Relaxed point defects in AgLi3Y4Se2S6 (R-3m)

Each is one defect in a periodic cell, named by the atoms that it adds and removes. Nearby atoms may have rearranged, and its site needn't be the most stable one. Unless it was free, the lattice is the bulk crystal's, which may come from another functional.

One interstitial Y atom (Ag4Li12S24Se8Y17, charge +3), loosely relaxed in r2SCAN:
65
Lattice="0 9.1657 6.2842 7.9378 -4.5829 6.2842 7.9378 4.5829 -6.2842" pbc="T T T"
Y 7.946 2.364 -3.189
Y 9.889 5.743 -3.042
S 9.896 1.221 -1.646
S 5.913 1.262 -1.643
S 9.837 8.093 -1.581
Se 7.835 4.657 -1.48
Li 6.357 3.048 -0.078
Li 9.929 3.463 -0.138
Li 8.097 6.946 0.001
Ag 7.921 13.701 0.044
Li 3.982 0.002 0.112
Li 9.92 10.413 0.099
Ag 3.939 4.358 0.449
Se 11.912 2.375 1.339
Se 7.884 9.223 1.456
S 1.986 -1.062 1.629
S 5.957 -1.062 1.636
S 9.947 -1.095 1.557
S 13.866 -1.097 1.564
Se 3.976 2.19 1.618
S 0.061 2.397 1.623
S 7.879 2.395 1.616
S 9.851 5.829 1.557
S 2.118 5.881 1.639
S 5.816 5.868 1.641
S 3.971 9.225 1.655
Y 9.868 1.238 2.92
Y 13.946 1.235 2.924
Y 11.903 4.74 2.901
Y 3.963 -2.235 3.137
Y 7.942 -2.224 3.092
Y 11.899 -2.18 3.11
Y 7.924 4.686 3.089
Y 9.926 8.12 3.106
Y 5.99 1.169 3.246
Y 1.957 8.136 3.27
Y 5.979 8.133 3.265
Y 3.97 4.627 3.453
S 11.907 0.292 4.419
S 5.976 -3.358 4.628
S 9.956 -3.323 4.645
S 9.977 3.521 4.553
S 13.834 3.527 4.555
S 7.947 6.918 4.637
S 3.971 0.041 4.691
S 6.036 3.512 4.707
Se 11.904 6.916 4.748
Se 8.035 0.072 4.8
Se 3.967 6.982 4.911
Li 5.953 -1.122 6.15
Ag 3.961 2.366 6.1
Li 9.498 -1.536 6.195
Y 11.906 2.659 6.194
Li 9.779 6.044 6.216
Li 14.022 6.022 6.217
Li 11.914 9.227 6.161
Li 7.778 2.368 6.286
Ag 7.939 9.145 6.274
Li 5.958 5.837 6.383
Se 7.996 4.639 7.736
S 6.028 1.24 7.844
S 3.972 4.667 7.886
Y 7.955 0.112 9.377
Y 5.955 3.533 9.389
S 7.929 2.338 10.927

One interstitial Y atom (Ag4Li12S24Se8Y17, charge +2, atomic moments summing to 0.6 μB), loosely relaxed in r2SCAN:
65
Lattice="0 9.1657 6.2842 7.9378 -4.5829 6.2842 7.9378 4.5829 -6.2842" pbc="T T T"
S 9.925 3.519 -4.647
Y 7.94 2.358 -3.18
Y 9.893 5.758 -3.051
S 9.904 1.23 -1.642
S 5.919 1.26 -1.643
S 9.847 8.1 -1.584
Se 7.844 4.666 -1.478
Li 11.914 0.079 -0.102
Li 6.361 3.039 -0.081
Li 9.934 3.47 -0.121
Li 8.107 6.957 0.01
Ag 7.918 13.684 0.039
Li 3.977 -0.007 0.085
Li 9.919 10.419 0.091
Ag 3.937 4.336 0.427
Se 11.912 2.391 1.344
Se 7.899 9.233 1.452
S 5.953 -1.057 1.635
S 9.938 -1.093 1.563
S 13.882 -1.097 1.57
Se 3.972 2.177 1.599
S 0.053 2.392 1.615
S 7.882 2.392 1.615
S 9.868 5.834 1.571
S 2.066 5.876 1.647
S 5.875 5.876 1.65
S 3.97 9.243 1.621
Y 13.929 1.248 2.94
Y 9.885 1.252 2.936
Y 11.905 4.725 2.946
Y 3.968 -2.231 3.133
Y 7.936 -2.227 3.085
Y 11.903 -2.195 3.097
Y 7.925 4.698 3.095
Y 9.919 8.128 3.112
Y 5.98 1.178 3.236
Y 1.975 8.119 3.231
Y 5.967 8.12 3.231
Y 3.964 4.631 3.386
S 11.905 0.258 4.398
S 5.971 -3.349 4.634
S 9.941 -3.323 4.632
S 9.968 3.518 4.568
S 13.841 3.522 4.57
S 3.969 0.044 4.692
S 6.025 3.518 4.694
S 7.951 6.931 4.652
Se 8.025 0.076 4.799
Se 11.907 6.933 4.758
Se 3.967 6.973 4.897
Ag 3.963 2.375 6.106
Li 9.49 -1.555 6.189
Li 5.95 -1.116 6.165
Y 11.908 2.603 6.213
Li 9.789 6.034 6.233
Li 14.018 6.017 6.235
Li 7.766 2.375 6.294
Ag 7.949 9.123 6.275
Li 5.953 5.836 6.375
Se 7.987 4.643 7.73
S 6.016 1.246 7.857
S 3.972 4.668 7.891
Y 7.956 0.114 9.385
Y 5.963 3.546 9.397
S 7.926 2.35 10.936

S in place of one Li atom (Ag4Li11S25Se8Y16, charge +1), relaxed in r2SCAN:
64
Lattice="0 9.1657 6.2842 7.9378 -4.5829 6.2842 7.9378 4.5829 -6.2842" pbc="T T T"
S 7.929 6.915 -4.657
S 6.009 3.422 -4.614
Y 3.98 2.304 -3.146
Y 5.962 5.731 -3.146
Y 7.862 2.225 -2.994
S 5.941 1.153 -1.576
Se 7.967 4.593 -1.462
Ag 7.995 0.057 -0.079
Li 9.825 9.912 -0.079
Li 11.872 0.002 0.041
Li 2.033 3.382 -0.049
Li 5.903 3.369 -0.043
Li 9.956 3.446 -0.002
Li 7.847 6.904 0.006
Li 5.956 10.333 0.032
S 9.559 12.746 1.357
Se 3.967 2.302 1.491
Se 11.923 2.312 1.463
Se 7.92 9.169 1.515
S 9.98 -1.126 1.632
S 7.966 2.334 1.626
S 9.928 5.75 1.63
S 13.874 5.737 1.613
S 11.9 9.152 1.589
S 6.2 -1.117 1.662
S 2.047 5.763 1.694
S 5.901 5.782 1.73
S 3.994 9.152 1.673
Y 6.005 1.144 3.124
Y 9.944 1.162 3.146
Y 3.976 4.506 3.128
Y 7.947 4.605 3.127
Y 8.007 -2.272 3.196
Y 1.967 1.249 3.163
Y 11.903 4.585 3.158
Y 9.942 8.023 3.16
Y 5.974 8.071 3.205
S 3.94 -0.03 4.521
S 9.995 10.368 4.598
S 11.927 0.002 4.666
S 1.948 3.448 4.658
S 5.965 3.454 4.661
S 9.903 3.465 4.66
S 13.918 3.456 4.653
S 7.946 6.877 4.674
Se 11.922 6.886 4.84
Se 7.966 0.035 4.865
Se 3.857 6.877 4.973
Ag 3.993 2.173 6.208
Ag 11.901 2.316 6.165
Li 7.974 2.352 6.231
Li 6.021 -1.152 6.348
Li 6.104 5.657 6.263
Li 9.917 5.78 6.288
S 3.526 8.172 6.893
Se 7.941 4.602 7.756
Y 4.062 6.861 9.309
Y 7.915 0.033 9.37
Y 5.949 3.434 9.414
Y 9.884 3.495 9.396
S 7.934 2.266 10.919
S 5.912 5.762 10.897
S 9.958 5.758 10.921
Ag 7.842 4.656 12.192

S in place of one Li atom (Ag4Li11S25Se8Y16, charge +3), loosely relaxed in r2SCAN:
64
Lattice="0 9.1657 6.2842 7.9378 -4.5829 6.2842 7.9378 4.5829 -6.2842" pbc="T T T"
S 5.985 3.404 -4.597
S 7.979 6.85 -4.638
Y 5.965 5.744 -3.112
Y 7.825 2.218 -2.993
Y 9.926 5.836 -3.027
S 3.98 4.524 -1.612
Se 7.97 4.571 -1.464
Ag 8.032 0.016 0.025
Li 11.812 -0.013 0.025
Li 5.973 3.43 0.025
Li 9.952 3.467 0.038
Li 7.906 6.889 0.032
Li 9.967 10.002 -0.032
Li 13.938 3.438 0.072
Ag 11.915 6.75 0.12
Se 3.976 2.275 1.468
Se 11.922 2.272 1.478
Se 7.965 9.225 1.47
S 5.929 -1.119 1.622
S 1.998 5.663 1.598
S 9.908 5.73 1.629
S 13.914 5.708 1.615
S 11.92 9.208 1.62
S 9.951 -1.207 1.69
S 7.938 2.283 1.652
S 5.925 5.741 1.659
S 3.979 9.176 1.66
Y 3.977 4.53 3.093
Y 7.94 4.592 3.145
Y 11.899 4.582 3.146
Y 15.848 4.582 3.14
Y 6.003 8.03 3.095
Y 9.947 8.015 3.137
Y 4.035 11.47 3.116
Y 4.044 -2.32 3.188
Y 9.937 1.146 3.167
Y 5.973 1.164 3.193
S 3.951 -0.018 4.624
S 9.945 10.366 4.613
S 9.894 3.45 4.667
S 1.994 3.496 4.665
S 5.92 3.484 4.667
S 13.919 3.454 4.676
S 7.935 6.894 4.65
S 5.93 10.284 4.679
Se 7.955 -0.053 4.828
Se 11.925 6.89 4.824
Se 3.944 6.976 4.905
S 2.155 10.052 4.915
Ag 11.908 2.286 6.009
Li 7.91 2.304 6.229
Li 9.935 5.719 6.234
S 3.371 8.986 6.202
Ag 15.487 9.074 6.243
Li 6.013 5.675 6.271
Li 13.876 5.667 6.256
Li 9.94 -0.95 6.384
S 2.139 8.164 7.632
Se 7.952 4.608 7.741
Y 9.905 3.333 9.227
Y 7.824 6.958 9.297
Y 5.961 3.409 9.4
S 7.999 2.315 10.901
S 5.992 5.75 10.897

S in place of one Li atom (Ag4Li11S25Se8Y16, charge -1), loosely relaxed in r2SCAN:
64
Lattice="0 9.1657 6.2842 7.9378 -4.5829 6.2842 7.9378 4.5829 -6.2842" pbc="T T T"
S 5.937 3.492 -4.652
S 9.89 3.423 -4.627
Y 7.945 2.357 -3.131
Y 5.97 5.766 -3.133
S 9.926 1.189 -1.611
S 6.027 1.368 -1.639
Se 7.955 4.659 -1.45
Li 5.994 3.398 -0.066
Li 9.929 3.397 -0.061
Li 11.949 0.01 0.041
Ag 0.284 0.117 0.034
Ag 11.925 6.839 0.048
Li 7.988 6.912 0.006
Ag 7.682 0.046 0.061
Li 9.425 10.674 0.143
Se 3.967 2.241 1.376
Se 11.919 2.334 1.469
Se 7.933 9.185 1.511
S 9.957 -1.091 1.61
S 7.948 2.344 1.612
S 15.864 2.353 1.624
S 5.96 -1.166 1.665
S 1.975 5.828 1.659
S 5.957 5.805 1.659
S 9.912 5.778 1.659
S 13.925 5.763 1.658
S 11.934 9.099 1.749
S 3.96 9.191 1.654
Y 3.966 4.493 2.933
Y 1.998 1.143 3.081
Y 5.948 1.139 3.089
Y 9.909 1.182 3.129
Y 11.921 4.631 3.135
Y 11.906 -2.248 3.157
Y 0.03 4.62 3.164
Y 7.929 4.61 3.155
Y 9.92 8.044 3.222
Y 5.97 8.088 3.196
Y 2.101 8.078 3.397
S 9.806 -3.222 4.625
S 3.966 0.012 4.63
S 11.903 0.057 4.648
S 2.006 3.402 4.587
S 5.943 3.428 4.592
S 9.922 3.478 4.646
S 5.953 -3.389 4.663
S 13.904 3.482 4.661
S 7.894 6.87 4.698
S 15.836 6.893 4.725
Se 7.926 0.054 4.803
Se 11.905 6.877 4.863
Se 3.601 6.205 5.107
S 4.231 8.325 5.144
Li 5.995 -1.217 6.22
Li 9.864 -1.221 6.199
Ag 11.851 2.267 6.24
Li 5.977 5.451 6.283
Li 13.823 5.705 6.331
Li 8.063 2.267 6.368
Li 10.025 5.622 6.37
Se 8.01 4.544 7.811
Y 3.978 6.876 9.413
Y 7.929 6.915 9.352
Y 5.988 3.467 9.488

S in place of one Li atom (Ag4Li11S25Se8Y16, charge -3), loosely relaxed in r2SCAN:
64
Lattice="0 9.1657 6.2842 7.9378 -4.5829 6.2842 7.9378 4.5829 -6.2842" pbc="T T T"
Ag 8.046 4.558 -6.111
Y 3.968 2.158 -2.75
S 6.44 1.45 -1.586
Se 7.993 4.656 -1.53
S 7.91 11.432 -1.535
Li 9.909 3.323 -0.135
Li 11.893 -0.021 0.034
Li 6.168 3.378 0.002
Li 7.88 6.878 0.019
Li 9.88 10.092 -0.034
Ag 7.823 -0.068 0.155
Li 5.786 10.255 0.189
Ag 3.984 6.854 0.256
Se 3.971 2.265 1.365
Se 11.91 2.311 1.451
Se 7.876 9.099 1.52
S 2.057 -1.119 1.56
S 5.872 -1.099 1.562
S 7.989 2.356 1.622
S 15.818 2.357 1.617
S 10.012 -1.131 1.653
S 13.801 -1.132 1.655
S 6.024 5.815 1.663
S 9.924 5.766 1.656
S 13.897 5.767 1.662
S 11.906 9.08 1.668
S 3.965 9.208 1.691
Y 3.965 4.561 2.915
Y 8.003 11.534 2.922
Y 2.004 1.165 3.038
Y 9.928 1.144 3.149
Y 5.929 1.167 3.051
Y 11.907 4.613 3.125
Y 13.877 1.141 3.153
Y 7.947 4.626 3.161
Y 9.886 8.041 3.202
Y 13.924 8.043 3.203
Y 2.116 8.136 3.564
Y 5.818 8.133 3.56
S 3.959 0 4.596
S 1.93 3.388 4.593
S 5.999 3.387 4.6
S 9.941 3.455 4.639
S 13.864 3.453 4.641
S 9.982 10.359 4.604
S 9.429 -3.124 4.689
S 11.9 0.074 4.703
S 7.964 6.845 4.748
Se 7.874 0.074 4.757
Se 11.903 6.869 4.845
Se 3.97 6.306 4.897
S 3.965 9.197 5.077
Ag 3.951 2.382 6.043
Li 5.992 -1.286 6.157
Li 5.975 5.425 6.229
Li 9.738 -1.187 6.273
Li 8.001 2.286 6.314
Li 10.081 5.64 6.459
Se 8.001 4.515 7.803
S 9.856 1.241 7.949
Y 7.863 6.955 9.196
Y 3.969 6.871 9.337
Y 7.93 0.042 9.447
S 5.89 5.778 10.888

S in place of one Li atom (Ag4Li11S25Se8Y16, charge +2, atomic moments summing to 0.7 μB), relaxed in r2SCAN:
64
Lattice="0 9.1657 6.2842 7.9378 -4.5829 6.2842 7.9378 4.5829 -6.2842" pbc="T T T"
S 5.949 3.406 -4.58
S 7.969 6.857 -4.641
Y 4.025 2.303 -3.123
Y 5.965 5.746 -3.11
Y 7.825 2.215 -3.01
S 3.989 4.555 -1.601
Se 7.987 4.575 -1.479
Li 10.017 10.029 -0.078
S 3.204 -0.001 0.012
Li 11.772 -0.002 0.007
Li 9.965 3.456 0.012
Ag 3.987 6.874 -0.015
Li 5.915 10.197 -0.011
Li 6.002 3.488 0.057
Li 7.907 6.865 0.055
S 2.028 -0.994 1.369
Se 11.927 2.272 1.468
Se 4.017 2.351 1.495
Se 7.956 9.211 1.474
S 5.943 -1.131 1.606
S 7.974 2.28 1.636
S 1.996 5.67 1.603
S 5.993 5.726 1.627
S 9.946 5.732 1.621
S 13.902 5.711 1.615
S 9.948 -1.211 1.706
S 3.981 9.178 1.681
Y 4.025 4.575 3.142
Y 7.986 4.584 3.138
Y 11.908 4.577 3.144
Y 15.848 4.574 3.133
Y 5.992 7.998 3.146
Y 9.945 8.019 3.128
Y 9.954 1.143 3.167
Y 5.981 1.167 3.152
Y 2.007 1.263 3.228
S 3.962 -0.023 4.595
S 9.951 10.369 4.592
S 5.994 3.445 4.668
S 9.936 3.435 4.672
S 13.905 3.447 4.674
S 1.987 3.481 4.672
S 7.973 6.877 4.661
S 5.939 10.291 4.686
Se 7.952 -0.042 4.816
Se 4.003 6.808 4.777
Se 11.933 6.891 4.821
S 2.036 10.126 4.903
Ag 3.994 2.241 6.239
Li 7.916 2.308 6.236
Li 5.991 5.656 6.222
Ag 15.411 8.99 6.188
Li 5.997 -1.149 6.33
Li 9.957 5.708 6.266
Ag 7.913 9.15 6.296
Li 9.946 -0.925 6.396
Se 7.987 4.596 7.765
S 3.99 4.603 7.89
Y 9.943 3.313 9.309
Y 7.825 6.943 9.316
Y 5.971 3.414 9.389
Y 4.029 6.854 9.412
S 7.977 2.292 10.911
S 5.947 5.758 10.887

S in place of one Li atom (Ag4Li11S25Se8Y16, charge -2, atomic moments summing to 0.7 μB), loosely relaxed in r2SCAN:
64
Lattice="0 9.1657 6.2842 7.9378 -4.5829 6.2842 7.9378 4.5829 -6.2842" pbc="T T T"
Ag 8.038 4.557 -6.126
Y 3.97 2.174 -2.817
S 6.316 1.446 -1.6
S 7.92 11.448 -1.551
Se 7.988 4.662 -1.518
Li 9.908 3.338 -0.117
Li 6.141 3.401 -0.003
Li 7.883 6.88 0.019
Li 9.836 10.084 -0.02
Ag 7.815 -0.058 0.13
Li 11.899 -0.035 0.065
Ag 3.977 6.847 0.208
Li 5.805 10.274 0.157
Se 3.97 2.283 1.351
Se 11.908 2.314 1.452
Se 7.885 9.118 1.513
S 2.035 -1.121 1.584
S 5.901 -1.112 1.597
S 7.976 2.351 1.62
S 15.828 2.353 1.614
S 10.015 -1.14 1.663
S 13.797 -1.137 1.659
S 6.013 5.822 1.66
S 9.921 5.773 1.655
S 13.898 5.773 1.66
S 11.908 9.106 1.668
S 3.964 9.215 1.686
Y 3.963 4.556 2.92
Y 2.005 1.17 3.047
Y 7.994 11.535 2.969
Y 5.93 1.168 3.062
Y 9.93 1.151 3.145
Y 13.876 1.15 3.15
Y 11.906 4.613 3.125
Y 7.952 4.619 3.16
Y 15.863 4.621 3.159
Y 9.902 8.047 3.199
Y 13.912 8.049 3.2
Y 5.875 8.106 3.435
Y 2.078 8.121 3.468
S 3.96 0.01 4.605
S 1.959 3.422 4.593
S 5.959 3.427 4.592
S 9.936 3.459 4.645
S 13.867 3.459 4.646
S 9.952 10.361 4.62
S 9.55 -3.16 4.685
S 11.899 0.057 4.69
S 7.95 6.863 4.731
Se 7.883 0.077 4.773
Se 11.902 6.876 4.845
Se 3.942 6.38 4.914
S 4.034 8.904 5.14
Ag 3.952 2.325 6.089
Li 5.99 -1.272 6.178
Li 9.753 -1.186 6.263
Li 8.009 2.287 6.327
Li 5.989 5.447 6.266
Li 10.063 5.662 6.434
Se 7.997 4.534 7.802
S 9.865 1.256 7.95
Y 7.879 6.952 9.255
Y 3.97 6.877 9.367
S 5.912 5.778 10.907

S in place of one Ag atom (Ag3Li12S25Se8Y16, charge +3), loosely relaxed in r2SCAN:
64
Lattice="0 9.1657 6.2842 7.9378 -4.5829 6.2842 7.9378 4.5829 -6.2842" pbc="T T T"
S 5.932 3.428 -4.652
Y 5.853 5.66 -3.07
Y 9.983 5.767 -2.925
Se 7.911 4.57 -1.467
S 1.738 1.014 -1.358
Li 13.721 3.529 -0.113
Li 9.963 10.05 -0.103
Li 9.876 3.384 0.024
Li 5.95 3.433 0.074
Li 7.88 6.833 0.07
S 0.507 0.307 0.207
Ag 11.982 6.909 0.317
S 1.735 -0.902 1.409
S 0.073 1.975 1.414
Se 11.911 2.24 1.45
Se 3.903 2.252 1.486
Se 7.902 9.191 1.452
S 5.884 -1.153 1.62
S 7.91 2.276 1.608
S 1.952 5.68 1.623
S 5.931 5.717 1.607
S 9.894 5.718 1.607
S 13.918 5.659 1.594
S 11.856 9.22 1.602
Y 9.874 1.132 3.118
Y 5.955 1.16 3.15
Y 3.987 4.58 3.145
Y 7.922 4.579 3.148
Y 11.874 4.55 3.113
Y 5.921 7.988 3.124
Y 9.873 8.013 3.128
Y 4.036 11.493 3.09
Y 7.834 11.405 3.207
Y 12.003 11.382 3.223
S 3.958 -0.058 4.648
S 9.91 3.41 4.644
S 13.938 3.393 4.572
S 1.932 3.468 4.646
S 9.899 10.374 4.58
S 11.862 -0.051 4.662
S 5.933 3.425 4.661
S 7.908 6.883 4.653
S 5.886 10.303 4.66
Se 7.92 -0.052 4.818
Se 3.912 6.887 4.82
Se 11.893 6.863 4.781
Li 7.925 2.316 6.191
Ag 12.017 2.561 6.236
Li 5.962 5.721 6.207
Li 13.967 5.872 6.236
Li 10.138 -0.771 6.277
Li 9.905 5.723 6.261
Ag 8.169 9.132 6.324
Li 12.068 9.122 6.273
Li 4.376 9.157 6.286
Se 7.931 4.576 7.729
S 11.819 4.607 7.974
S 9.915 7.931 7.963
Y 5.918 3.414 9.342
Y 7.839 6.892 9.342
Y 9.881 3.341 9.354
Y 7.922 0.119 9.491
S 7.896 2.311 10.923
S 5.954 5.69 10.928

S in place of one Ag atom (Ag3Li12S25Se8Y16, charge +1), loosely relaxed in r2SCAN:
64
Lattice="0 9.1657 6.2842 7.9378 -4.5829 6.2842 7.9378 4.5829 -6.2842" pbc="T T T"
S 5.937 3.382 -4.617
Y 4.018 2.312 -3.115
Se 7.927 4.584 -1.538
Li 13.694 3.529 -0.11
Li 8.01 6.844 -0.063
Li 9.893 3.499 0.003
Ag 4.173 7.212 0.023
Li 6.137 10.628 0.009
Ag 8.094 -0.077 0.121
Li 6.031 3.465 0.089
Ag 11.857 6.875 0.068
Li 9.918 10.294 0.108
S 0.816 0.79 0.332
Se 11.864 2.248 1.428
Se 3.968 2.296 1.401
Se 7.884 9.102 1.458
S 5.877 -1.156 1.617
S 7.891 2.29 1.602
S 1.966 5.731 1.636
S 5.918 5.69 1.625
S 9.891 5.68 1.616
S 13.901 5.673 1.61
S 11.868 9.115 1.618
S 3.859 9.185 1.734
S 9.923 12.329 1.707
Y 1.991 1.042 2.972
Y 9.862 1.13 3.089
Y 13.806 1.061 3.127
Y 5.912 1.152 3.136
Y 11.889 4.542 3.117
Y 7.919 4.56 3.15
Y 5.907 7.969 3.138
Y 9.895 7.966 3.147
Y 13.843 7.995 3.127
Y 3.943 4.541 3.161
Y 0.006 4.639 3.175
Y 7.931 11.368 3.207
Y 11.877 11.37 3.2
S 13.934 3.358 4.547
S 3.911 -0.011 4.602
S 11.868 0.015 4.637
S 1.93 3.324 4.551
S 9.909 3.394 4.64
S 5.93 3.419 4.664
S 7.892 6.833 4.655
S 9.901 10.22 4.712
S 5.902 10.257 4.68
S 9.739 -3.341 4.785
Se 7.896 -0.02 4.794
Se 3.908 6.85 4.833
Se 11.895 6.811 4.824
Li 10.149 -0.669 6.243
Li 7.861 2.286 6.24
Li 5.919 5.646 6.232
Li 12.026 9.155 6.205
Li 9.899 5.706 6.301
Li 4.351 9.102 6.292
S 7.776 -2.255 7.656
Se 7.915 4.549 7.745
S 9.909 7.913 7.978
Y 7.794 6.88 9.349
Y 9.856 3.367 9.439
S 7.909 2.267 10.932
S 5.925 5.687 10.911

S in place of one Ag atom (Ag3Li12S25Se8Y16, charge +2, atomic moments summing to 0.7 μB), loosely relaxed in r2SCAN:
64
Lattice="0 9.1657 6.2842 7.9378 -4.5829 6.2842 7.9378 4.5829 -6.2842" pbc="T T T"
S 9.681 3.638 -4.727
S 8.016 6.554 -4.748
S 5.878 3.39 -4.606
Y 5.828 5.634 -3.054
Y 7.801 2.224 -3.042
Y 10.002 5.773 -2.868
Se 7.906 4.566 -1.439
Li 13.736 3.523 -0.116
Li 9.939 10.118 -0.101
Li 7.816 6.861 0.045
Li 5.925 3.448 0.089
Li 9.856 3.363 0.051
Ag 11.953 6.897 0.149
S 0.47 0.256 0.461
Se 3.886 2.243 1.504
Se 11.917 2.249 1.453
Se 7.905 9.192 1.457
S 5.89 -1.15 1.621
S 9.908 -1.158 1.594
S 7.911 2.293 1.605
S 1.949 5.672 1.618
S 5.94 5.703 1.606
S 9.908 5.717 1.61
S 13.918 5.674 1.608
S 3.948 9.154 1.601
S 11.872 9.212 1.607
Y 9.884 1.137 3.104
Y 5.953 1.158 3.125
Y 3.973 4.58 3.127
Y 7.93 4.577 3.148
Y 11.896 4.553 3.117
Y 5.923 7.987 3.109
Y 9.895 8.022 3.12
S 5.931 3.428 4.648
S 9.914 3.418 4.634
S 13.947 3.389 4.566
S 7.917 6.874 4.635
S 9.912 10.376 4.568
S 3.994 -0.066 4.675
S 11.84 -0.04 4.678
S 1.938 3.487 4.673
S 5.88 10.272 4.677
Se 7.92 -0.032 4.807
Se 3.932 6.876 4.81
Se 11.902 6.868 4.781
Li 10.091 -0.878 6.239
Li 7.944 2.286 6.234
Ag 11.96 2.43 6.223
Li 5.96 5.728 6.222
Li 4.292 9.172 6.242
Ag 8.051 9.167 6.235
Li 9.907 5.746 6.262
Li 13.962 5.963 6.315
Li 12.122 9.101 6.317
Se 7.914 4.569 7.694
Y 9.907 3.423 9.347
Y 7.926 6.868 9.343
Y 5.935 3.43 9.359
Y 11.857 6.846 9.403
Y 7.931 0.152 9.507
Y 4.09 6.791 9.502
S 9.895 5.712 10.846
S 7.916 2.324 10.926
S 5.972 5.698 10.924

S in place of one Y atom (Ag4Li12S25Se8Y15, charge +1), loosely relaxed in r2SCAN:
64
Lattice="0 9.1657 6.2842 7.9378 -4.5829 6.2842 7.9378 4.5829 -6.2842" pbc="T T T"
Ag 7.966 4.584 -6.205
S 5.932 3.429 -4.669
S 9.959 3.417 -4.656
S 7.935 6.906 -4.66
Y 3.989 2.297 -3.12
Y 11.911 2.296 -3.119
Y 7.949 9.156 -3.118
Se 7.943 4.585 -1.526
Ag 7.945 0.261 0.061
Ag 4.181 6.74 0.074
Ag 11.706 6.746 0.056
Li 6.162 3.554 0.209
Li 9.73 3.553 0.203
Li 7.945 6.648 0.206
Se 4.016 2.314 1.405
Se 11.876 2.317 1.41
Se 7.948 9.122 1.408
S 7.938 2.32 1.594
S 5.987 5.713 1.588
S 9.901 5.721 1.589
Y 6.01 1.128 3.013
Y 9.867 1.13 3.006
Y 3.986 4.641 3.009
Y 11.892 4.65 3.008
Y 5.911 7.98 3.006
Y 9.977 7.977 3.01
Y 2.011 1.167 3.098
Y 13.87 1.156 3.106
Y 7.931 11.435 3.099
Y 7.934 -2.303 3.162
Y 1.98 8.024 3.161
S 7.954 4.589 3.7
S 4.045 0.072 4.595
S 11.824 0.072 4.594
S 2.087 3.472 4.598
S 13.785 3.476 4.59
S 6.271 3.617 4.616
S 9.606 3.626 4.621
S 7.945 6.516 4.615
S 5.975 10.205 4.593
S 9.901 10.207 4.587
Se 7.94 0.037 4.775
Se 4.003 6.858 4.772
Se 11.879 6.859 4.777
Li 5.964 -1.111 6.24
Li 9.936 -1.083 6.24
Li 2.025 5.706 6.236
Li 13.848 5.693 6.242
Li 4.026 9.142 6.243
Li 11.877 9.144 6.245
Li 7.915 2.204 6.422
Li 5.865 5.762 6.433
Li 10.007 5.788 6.432
Se 7.945 4.583 7.77
S 5.99 1.173 7.879
S 9.9 1.175 7.868
S 4.008 4.594 7.874
S 11.874 4.596 7.873
S 5.968 7.985 7.87
S 9.921 7.977 7.879
Y 5.965 3.451 9.45
S 7.939 2.281 10.945
S 9.934 5.738 10.942
S 5.942 5.739 10.956

S in place of one Y atom (Ag4Li12S25Se8Y15, charge -1), loosely relaxed in r2SCAN:
64
Lattice="0 9.1657 6.2842 7.9378 -4.5829 6.2842 7.9378 4.5829 -6.2842" pbc="T T T"
Ag 7.938 4.58 -6.24
S 5.921 3.42 -4.631
Y 3.983 2.301 -3.07
Se 7.895 4.56 -1.508
Ag 11.786 6.809 -0.17
Li 9.835 3.652 0.14
Ag 7.94 0.336 0.207
Ag 4.209 6.679 0.247
Li 8.058 6.671 0.169
Li 6.206 3.579 0.36
Se 3.96 2.283 1.396
Se 11.867 2.303 1.401
S 10.121 5.839 1.374
Se 7.932 9.129 1.394
S 5.959 -1.135 1.607
S 9.957 -1.141 1.627
S 15.827 2.287 1.601
S 1.99 5.725 1.603
S 3.994 9.193 1.624
S 9.9 12.564 1.589
S 7.91 2.369 1.7
S 6.024 5.672 1.682
Y 11.918 4.669 2.969
Y 10.006 7.988 2.958
Y 1.962 1.128 3.093
Y 5.923 1.185 3.149
Y 9.849 1.208 3.067
Y 13.836 1.164 3.13
Y 4.004 4.539 3.137
Y 15.853 4.582 3.12
Y 5.976 7.925 3.064
Y 7.932 11.407 3.121
S 8.259 4.773 3.754
S 3.913 -0.09 4.569
S 11.817 0.083 4.624
S 1.89 3.444 4.553
S 13.78 3.47 4.588
S 9.839 3.69 4.634
S 8.132 6.697 4.618
S 5.984 10.198 4.618
S 9.9 10.196 4.578
Se 7.929 0.022 4.795
S 5.674 3.27 4.794
Se 3.99 6.855 4.789
Se 11.933 6.891 4.755
Li 5.957 -1.204 6.211
Li 7.604 2.351 6.219
Li 5.823 5.377 6.214
Li 13.83 5.638 6.229
Li 1.938 5.75 6.193
Li 11.804 9.161 6.227
Li 9.945 -1.007 6.281
Li 4.099 9.118 6.28
Li 10.082 5.827 6.433
Se 7.97 4.601 7.711
S 6.041 1.183 7.904
S 4.051 4.636 7.904
Y 9.937 3.422 9.384
Y 6.009 3.461 9.428
Y 3.964 6.869 9.392
Y 7.934 6.89 9.39
S 7.969 2.294 10.929
S 9.912 5.719 10.902
S 5.963 5.751 10.927
